Relaxed crystal structures

Na3LiSn2O6 (C2/m), relaxed in r2SCANh:
{"group": "C2/m", "cell": {"a": 5.409, "b": 9.363, "c": 5.678, "beta": 108.49}, "sites": [["Na", "2a", 0, 0, 0], ["Na", "4g", 0, 0.3428, 0], ["Li", "2d", 0, 0.5, 0.5], ["Sn", "4h", 0, 0.1673, 0.5], ["O", "4i", 0.2158, 0, 0.7086], ["O", "8j", 0.2477, 0.3227, 0.7099]]}

BaSnO3 (Pm-3m), relaxed in r2SCANh:
{"group": "Pm-3m", "cell": {"a": 4.118}, "sites": [["Ba", "1b", 0.5, 0.5, 0.5], ["Sn", "1a", 0, 0, 0], ["O", "3d", 0.5, 0, 0]]}

BaSn(BO3)2 (R-3), relaxed in r2SCANh:
{"group": "R-3", "cell": {"a": 5.027, "c": 17.584}, "sites": [["Ba", "3a", 0, 0, 0], ["Sn", "3b", 0, 0, 0.5], ["B", "6c", 0, 0, 0.2315], ["O", "18f", 0.2324, -0.0677, 0.2354]]}

CaSn(BO3)2 (R-3), relaxed in r2SCANh:
{"group": "R-3", "cell": {"a": 4.855, "c": 16.076}, "sites": [["Ca", "3a", 0, 0, 0], ["Sn", "3b", 0, 0, 0.5], ["B", "6c", 0, 0, 0.2395], ["O", "18f", 0.2664, -0.0301, 0.2418]]}

SnAs2O7 (C2), relaxed in r2SCANh:
{"group": "C2", "cell": {"a": 6.881, "b": 8.185, "c": 4.83, "beta": 103.14}, "sites": [["Sn", "2a", 0, 0.36, 0], ["As", "4c", 0.2023, 0.0051, 0.4062], ["O", "2b", 0, -0.0881, 0.5], ["O", "4c", 0.1341, 0.1899, 0.2813], ["O", "4c", 0.3755, 0.0307, 0.706], ["O", "4c", 0.2522, -0.1227, 0.1641]]}

Sr2SnO4 (I4/mmm), relaxed in r2SCANh:
{"group": "I4/mmm", "cell": {"a": 4.044, "c": 12.598}, "sites": [["Sr", "4e", 0, 0, 0.3536], ["Sn", "2a", 0, 0, 0], ["O", "4c", 0, 0.5, 0], ["O", "4e", 0, 0, 0.1631]]}

Sr2TiSnO6 (I4/m), relaxed in r2SCANh:
{"group": "I4/m", "cell": {"a": 5.582, "c": 8.001}, "sites": [["Sr", "4d", 0, 0.5, 0.25], ["Sn", "2a", 0, 0, 0], ["Ti", "2b", 0, 0, 0.5], ["O", "4e", 0, 0, 0.2555], ["O", "8h", 0.2935, 0.2178, 0]]}

Sr2SnSiO6 (Fm-3m), relaxed in r2SCANh:
{"group": "Fm-3m", "cell": {"a": 7.673}, "sites": [["Sr", "8c", 0.25, 0.25, 0.25], ["Sn", "4a", 0, 0, 0], ["Si", "4b", 0.5, 0.5, 0.5], ["O", "24e", 0.2652, 0, 0]]}

SnMoSiO7 (P1), relaxed in r2SCANh:
{"group": "P1", "cell": {"a": 5.022, "b": 5.138, "c": 5.04, "alpha": 98.47, "beta": 99.7, "gamma": 100.1}, "sites": [["Sn", "1a", 0.64, 0.36, 0], ["Si", "1a", 0.2116, 0.252, 0.3983], ["Mo", "1a", 0.826, 0.7632, 0.5933], ["O", "1a", 0.1293, 0.9733, 0.5237], ["O", "1a", 0.9363, 0.3784, 0.3406], ["O", "1a", 0.4491, 0.4491, 0.6417], ["O", "1a", 0.32, 0.1726, 0.1232], ["O", "1a", 0.6989, 0.0124, 0.7775], ["O", "1a", 0.613, 0.7023, 0.2574], ["O", "1a", 0.948, 0.5881, 0.8563]]}

SnSiO3(SeO4) (P1), relaxed in r2SCANh:
{"group": "P1", "cell": {"a": 5.316, "b": 5.334, "c": 4.775, "alpha": 95.81, "beta": 101.07, "gamma": 100.27}, "sites": [["Sn", "1a", 0.64, 0.36, 0], ["Si", "1a", 0.2096, 0.2335, 0.3978], ["Se", "1a", 0.8241, 0.8206, 0.5879], ["O", "1a", 0.1112, 0.9452, 0.5157], ["O", "1a", 0.9502, 0.3328, 0.2766], ["O", "1a", 0.3797, 0.422, 0.6793], ["O", "1a", 0.3713, 0.1593, 0.1649], ["O", "1a", 0.6925, 0.0427, 0.722], ["O", "1a", 0.6296, 0.696, 0.2776], ["O", "1a", 0.9018, 0.6284, 0.8198]]}

SnAs2O7 (P21/c), relaxed in r2SCANh:
{"group": "P2_1/c", "cell": {"a": 7.884, "b": 10.388, "c": 8.681, "beta": 107.29}, "sites": [["Sn", "4e", 0.2374, 0.602, 0.7606], ["As", "4e", 0.4375, 0.6322, 0.1932], ["As", "4e", 0.1253, 0.5934, 0.3261], ["O", "4e", 0.0858, 0.7378, 0.2414], ["O", "4e", 0.3324, 0.5458, 0.3108], ["O", "4e", 0.6394, 0.5698, 0.2382], ["O", "4e", 0.1424, 0.5887, 0.5189], ["O", "4e", 0.978, 0.4915, 0.216], ["O", "4e", 0.316, 0.6129, 0.0043], ["O", "4e", 0.4499, 0.7864, 0.251]]}

SnAs2O7 (P212121), relaxed in r2SCANh:
{"group": "P2_12_12_1", "cell": {"a": 8.437, "b": 8.352, "c": 8.646}, "sites": [["Sn", "4a", -0.0015, 0.015, -0.0241], ["As", "4a", 0.391, 0.3827, 0.4079], ["As", "4a", 0.6099, 0.6006, 0.6308], ["O", "4a", 0.5517, 0.4343, 0.5242], ["O", "4a", 0.2279, 0.4422, 0.4949], ["O", "4a", 0.4026, 0.1866, 0.391], ["O", "4a", 0.405, 0.469, 0.2385], ["O", "4a", 0.8026, 0.6196, 0.6087], ["O", "4a", 0.5185, 0.7607, 0.5633], ["O", "4a", 0.5607, 0.5686, 0.8128]]}
